Relaxed surfaces of ZrOTe (P4/nmm)

Miller indices refer to the conventional cell with roughly a = 3.7 Å, c = 9.5 Å. A slab's termination, or an adsorbate's site, needn't be the most stable one. Unless it was free, the lattice is the bulk crystal's, which may come from another functional.

A (001) slab (4 O, 4 Te and 4 Zr atoms), relaxed in r2SCAN+rVV10:
12
Lattice="3.6456 0 0 0 3.6456 0 0 0 29.7061" pbc="T T F"
Te 2.734 2.734 7.487
Zr 0.911 0.911 9.153
O 2.734 0.911 10.35
O 0.911 2.734 10.35
Zr 2.734 2.734 11.549
Te 0.911 0.911 13.21
Te 2.734 2.734 16.496
Zr 0.911 0.911 18.157
O 2.734 0.911 19.356
O 0.911 2.734 19.356
Zr 2.734 2.734 20.553
Te 0.911 0.911 22.219
